Relaxed structures from a DFT study of octafluorocyclobutane adsorbed on bare Pt(111)

They can include metastable forms and reference structures, such as a clean host or a free molecule. Learned potentials proposed many of the starting structures, and made any amorphous part.

A slab (C4F8Pt64), relaxed in r2SCAN+rVV10 with the first 32 atoms held:
76
Lattice="11.1024 0 0 -5.5512 9.615 0 0 0 28" pbc="T T F"
Pt 0 1.603 5
Pt 2.776 1.603 5
Pt 5.551 1.603 5
Pt 8.327 1.603 5
Pt -1.388 4.006 5
Pt 1.388 4.006 5
Pt 4.163 4.006 5
Pt 6.939 4.006 5
Pt -2.776 6.41 5
Pt 0 6.41 5
Pt 2.776 6.41 5
Pt 5.551 6.41 5
Pt -4.163 8.814 5
Pt -1.388 8.814 5
Pt 1.388 8.814 5
Pt 4.163 8.814 5
Pt 1.388 0.801 7.266
Pt 4.163 0.801 7.266
Pt 6.939 0.801 7.266
Pt 9.715 0.801 7.266
Pt 0 3.205 7.266
Pt 2.776 3.205 7.266
Pt 5.551 3.205 7.266
Pt 8.327 3.205 7.266
Pt -1.388 5.609 7.266
Pt 1.388 5.609 7.266
Pt 4.163 5.609 7.266
Pt 6.939 5.609 7.266
Pt -2.776 8.012 7.266
Pt 0 8.012 7.266
Pt 2.776 8.012 7.266
Pt 5.551 8.012 7.266
Pt 5.55 -0.001 9.51
Pt 8.326 0 9.511
Pt 11.101 0 9.51
Pt 1.386 2.402 9.508
Pt 4.163 2.402 9.507
Pt 6.938 2.404 9.51
Pt 9.713 2.404 9.51
Pt -2.777 4.808 9.51
Pt -0.003 4.808 9.508
Pt 2.774 4.808 9.506
Pt 5.552 4.808 9.508
Pt -4.164 7.212 9.51
Pt -1.391 7.212 9.51
Pt 1.385 7.213 9.508
Pt 4.163 7.212 9.509
Pt -2.777 9.613 9.509
Pt -0.003 1.602 11.791
Pt 2.774 1.601 11.787
Pt 5.55 1.603 11.791
Pt 8.325 1.603 11.792
Pt -1.391 4.006 11.792
Pt 1.383 4.006 11.783
Pt 4.159 4.007 11.781
Pt 6.936 4.006 11.791
Pt -2.779 6.41 11.792
Pt -0.005 6.412 11.788
Pt 2.77 6.412 11.784
Pt 5.549 6.41 11.789
Pt -4.167 8.813 11.792
Pt -1.39 8.814 11.792
Pt 1.385 8.815 11.792
Pt 4.161 8.814 11.792
F 2.151 2.846 14.874
F 4.666 3.723 14.869
F 1.287 5.361 14.859
F 3.799 6.241 14.876
C 2.487 3.542 15.965
C 3.975 4.058 15.965
C 1.971 5.029 15.959
C 3.459 5.545 15.966
F 1.278 5.365 17.049
F 2.155 2.861 17.064
F 4.661 3.724 17.058
F 3.786 6.227 17.065

A slab (C4F8Pt64), relaxed in r2SCAN+rVV10 with the first 32 atoms held:
76
Lattice="11.1024 0 0 -5.5512 9.615 0 0 0 28" pbc="T T F"
Pt 0 1.603 5
Pt 2.776 1.603 5
Pt 5.551 1.603 5
Pt 8.327 1.603 5
Pt -1.388 4.006 5
Pt 1.388 4.006 5
Pt 4.163 4.006 5
Pt 6.939 4.006 5
Pt -2.776 6.41 5
Pt 0 6.41 5
Pt 2.776 6.41 5
Pt 5.551 6.41 5
Pt -4.163 8.814 5
Pt -1.388 8.814 5
Pt 1.388 8.814 5
Pt 4.163 8.814 5
Pt 1.388 0.801 7.266
Pt 4.163 0.801 7.266
Pt 6.939 0.801 7.266
Pt 9.715 0.801 7.266
Pt 0 3.205 7.266
Pt 2.776 3.205 7.266
Pt 5.551 3.205 7.266
Pt 8.327 3.205 7.266
Pt -1.388 5.609 7.266
Pt 1.388 5.609 7.266
Pt 4.163 5.609 7.266
Pt 6.939 5.609 7.266
Pt -2.776 8.012 7.266
Pt 0 8.012 7.266
Pt 2.776 8.012 7.266
Pt 5.551 8.012 7.266
Pt 0 0 9.51
Pt 2.775 0 9.51
Pt 5.551 0 9.51
Pt 8.327 0 9.509
Pt 1.388 2.403 9.51
Pt 4.163 2.404 9.511
Pt 6.939 2.404 9.509
Pt 9.714 2.402 9.508
Pt -2.777 4.808 9.507
Pt 0.001 4.807 9.507
Pt 2.776 4.808 9.51
Pt 5.55 4.808 9.51
Pt -4.165 7.212 9.51
Pt -1.389 7.213 9.508
Pt 1.389 7.212 9.507
Pt 4.164 7.212 9.51
Pt 0.001 1.603 11.791
Pt 2.776 1.603 11.792
Pt 5.552 1.602 11.791
Pt 8.327 1.603 11.79
Pt -1.387 4.005 11.781
Pt 1.391 4.005 11.79
Pt 4.164 4.006 11.792
Pt 6.937 4.005 11.789
Pt -2.778 6.412 11.788
Pt -0.001 6.411 11.781
Pt 2.776 6.41 11.79
Pt 5.55 6.41 11.792
Pt -4.164 8.815 11.792
Pt -1.389 8.816 11.791
Pt 1.388 8.815 11.789
Pt 4.163 8.814 11.791
F -2.05 4.085 14.812
F 0.321 6.523 14.814
F -2.335 6.249 15.043
F 0.604 4.361 15.063
C -1.644 5.18 15.458
C -0.091 5.433 15.464
C -1.616 5.054 17.024
C -0.133 5.57 17.029
F -1.708 3.78 17.426
F -0.044 6.847 17.422
F 0.74 4.819 17.697
F -2.495 5.809 17.679

A slab (C4F8Pt64), relaxed in r2SCAN+rVV10 with the first 32 atoms held:
76
Lattice="11.1024 0 0 -5.5512 9.615 0 0 0 28" pbc="T T F"
Pt 0 1.603 5
Pt 2.776 1.603 5
Pt 5.551 1.603 5
Pt 8.327 1.603 5
Pt -1.388 4.006 5
Pt 1.388 4.006 5
Pt 4.163 4.006 5
Pt 6.939 4.006 5
Pt -2.776 6.41 5
Pt 0 6.41 5
Pt 2.776 6.41 5
Pt 5.551 6.41 5
Pt -4.163 8.814 5
Pt -1.388 8.814 5
Pt 1.388 8.814 5
Pt 4.163 8.814 5
Pt 1.388 0.801 7.266
Pt 4.163 0.801 7.266
Pt 6.939 0.801 7.266
Pt 9.715 0.801 7.266
Pt 0 3.205 7.266
Pt 2.776 3.205 7.266
Pt 5.551 3.205 7.266
Pt 8.327 3.205 7.266
Pt -1.388 5.609 7.266
Pt 1.388 5.609 7.266
Pt 4.163 5.609 7.266
Pt 6.939 5.609 7.266
Pt -2.776 8.012 7.266
Pt 0 8.012 7.266
Pt 2.776 8.012 7.266
Pt 5.551 8.012 7.266
Pt 0 0.001 9.508
Pt 2.776 0.001 9.508
Pt 5.551 0.001 9.509
Pt 8.325 0.001 9.508
Pt -1.388 2.404 9.51
Pt 1.388 2.404 9.51
Pt 4.163 2.404 9.51
Pt 6.938 2.403 9.509
Pt -2.776 4.806 9.509
Pt 0 4.808 9.51
Pt 2.775 4.807 9.51
Pt 5.551 4.806 9.508
Pt -4.163 7.21 9.508
Pt -1.387 7.212 9.509
Pt 1.388 7.212 9.51
Pt 4.163 7.21 9.508
Pt -0.001 1.604 11.791
Pt 2.774 1.602 11.791
Pt 5.55 1.604 11.79
Pt 8.325 1.604 11.791
Pt -1.386 4.005 11.792
Pt 1.389 4.006 11.792
Pt 4.163 4.007 11.791
Pt 6.94 4.007 11.791
Pt -2.773 6.407 11.787
Pt 0.001 6.41 11.791
Pt 2.773 6.41 11.79
Pt 5.551 6.409 11.786
Pt -4.164 8.815 11.784
Pt -1.389 8.814 11.789
Pt 1.385 8.815 11.79
Pt 4.161 8.816 11.781
F -3.71 7.814 14.832
F 4.032 8.346 14.816
F 5.786 6.331 15.02
F 0.085 0.203 15.095
C 6.258 7.504 15.462
C 5.157 8.628 15.478
C 6.331 7.571 17.03
C 5.058 8.491 17.041
F 3.959 7.828 17.418
F -3.678 8.216 17.454
F 10.724 0.012 17.726
F 6.207 6.406 17.663

A slab (C4F8Pt64), relaxed in rev-vdW-DF2 with the first 32 atoms held:
76
Lattice="11.1835 0 0 -5.5917 9.6852 0 0 0 28.2044" pbc="T T F"
Pt 0 1.615 5.037
Pt 2.796 1.615 5.037
Pt 5.591 1.615 5.037
Pt 8.388 1.615 5.037
Pt -1.398 4.035 5.037
Pt 1.398 4.035 5.037
Pt 4.193 4.035 5.037
Pt 6.99 4.035 5.037
Pt -2.796 6.457 5.037
Pt 0 6.457 5.037
Pt 2.796 6.457 5.037
Pt 5.592 6.457 5.037
Pt -4.193 8.878 5.037
Pt -1.398 8.878 5.037
Pt 1.398 8.878 5.037
Pt 4.193 8.878 5.037
Pt 1.398 0.807 7.319
Pt 4.193 0.807 7.319
Pt 6.99 0.807 7.319
Pt 9.786 0.807 7.319
Pt 0 3.228 7.319
Pt 2.796 3.228 7.319
Pt 5.592 3.228 7.319
Pt 8.388 3.228 7.319
Pt -1.398 5.65 7.319
Pt 1.398 5.65 7.319
Pt 4.193 5.65 7.319
Pt 6.99 5.65 7.319
Pt -2.796 8.07 7.319
Pt 0 8.07 7.319
Pt 2.796 8.07 7.319
Pt 5.592 8.07 7.319
Pt 0 0 9.579
Pt 2.795 0 9.579
Pt 5.592 0 9.579
Pt 8.388 0 9.579
Pt -1.398 2.42 9.577
Pt 1.398 2.421 9.578
Pt 4.194 2.421 9.579
Pt 6.989 2.421 9.578
Pt -2.797 4.843 9.576
Pt 0.001 4.843 9.576
Pt 2.796 4.843 9.579
Pt 5.591 4.843 9.579
Pt -4.195 7.265 9.578
Pt -1.398 7.265 9.576
Pt 1.399 7.265 9.578
Pt 4.194 7.264 9.579
Pt 0 1.614 11.873
Pt 2.796 1.615 11.874
Pt 5.592 1.614 11.874
Pt 8.387 1.614 11.873
Pt -1.398 4.036 11.866
Pt 1.399 4.035 11.871
Pt 4.194 4.036 11.874
Pt 6.989 4.035 11.871
Pt -2.797 6.458 11.867
Pt 0.001 6.458 11.867
Pt 2.796 6.457 11.874
Pt 5.592 6.457 11.874
Pt -4.194 8.878 11.875
Pt -1.398 8.88 11.871
Pt 1.398 8.878 11.874
Pt 4.194 8.879 11.874
F -1.372 7.25 15.147
F -1.341 3.462 15.162
F 7.935 5.341 15.152
F 0.535 5.373 15.151
C -1.347 4.242 16.261
C -2.476 5.352 16.256
C -0.237 5.371 16.255
C -1.366 6.481 16.252
F -1.34 3.478 17.367
F 7.938 5.349 17.358
F 0.534 5.381 17.357
F -1.372 7.253 17.352

A slab (C4F8Pt64), relaxed in vdW-DF2 with the first 32 atoms held:
76
Lattice="11.6431 0 0 -5.8215 10.0832 0 0 0 29.3636" pbc="T T F"
Pt 0 1.681 5.243
Pt 2.911 1.681 5.243
Pt 5.821 1.681 5.243
Pt 8.732 1.681 5.243
Pt -1.456 4.201 5.243
Pt 1.456 4.201 5.243
Pt 4.366 4.201 5.243
Pt 7.277 4.201 5.243
Pt -2.911 6.722 5.243
Pt 0 6.722 5.243
Pt 2.911 6.722 5.243
Pt 5.821 6.722 5.243
Pt -4.366 9.243 5.243
Pt -1.456 9.243 5.243
Pt 1.456 9.243 5.243
Pt 4.366 9.243 5.243
Pt 1.456 0.84 7.62
Pt 4.366 0.84 7.62
Pt 7.277 0.84 7.62
Pt 10.188 0.84 7.62
Pt 0 3.361 7.62
Pt 2.911 3.361 7.62
Pt 5.821 3.361 7.62
Pt 8.732 3.361 7.62
Pt -1.456 5.882 7.62
Pt 1.456 5.882 7.62
Pt 4.366 5.882 7.62
Pt 7.277 5.882 7.62
Pt -2.911 8.402 7.62
Pt 0 8.402 7.62
Pt 2.911 8.402 7.62
Pt 5.821 8.402 7.62
Pt 0 0 9.973
Pt 2.91 0.001 9.972
Pt 5.823 0.001 9.972
Pt 8.733 0 9.973
Pt 1.456 2.52 9.972
Pt 4.366 2.521 9.973
Pt 7.277 2.52 9.971
Pt 10.188 2.518 9.969
Pt 0.002 5.042 9.967
Pt 2.912 5.042 9.972
Pt 5.82 5.042 9.972
Pt 8.731 5.042 9.967
Pt -1.455 7.565 9.968
Pt 1.458 7.565 9.971
Pt 4.366 7.563 9.973
Pt 7.274 7.565 9.97
Pt 0.001 1.682 12.373
Pt 2.911 1.682 12.374
Pt 5.822 1.682 12.374
Pt 8.732 1.681 12.372
Pt -1.454 4.203 12.356
Pt 1.458 4.201 12.37
Pt 4.367 4.203 12.374
Pt 7.275 4.2 12.368
Pt -2.911 6.725 12.359
Pt 0.003 6.726 12.361
Pt 2.912 6.723 12.374
Pt 5.821 6.723 12.373
Pt -4.366 9.245 12.373
Pt -1.455 9.248 12.37
Pt 1.456 9.245 12.374
Pt 4.367 9.245 12.374
F -1.728 3.745 15.669
F 0.235 5.607 15.67
F 8.056 5.712 15.657
F -1.623 7.573 15.664
C -1.711 4.536 16.782
C -0.555 5.63 16.783
C -2.805 5.692 16.775
C -1.649 6.786 16.779
F -1.736 3.757 17.898
F 0.225 5.61 17.9
F 8.051 5.715 17.886
F -1.631 7.568 17.893
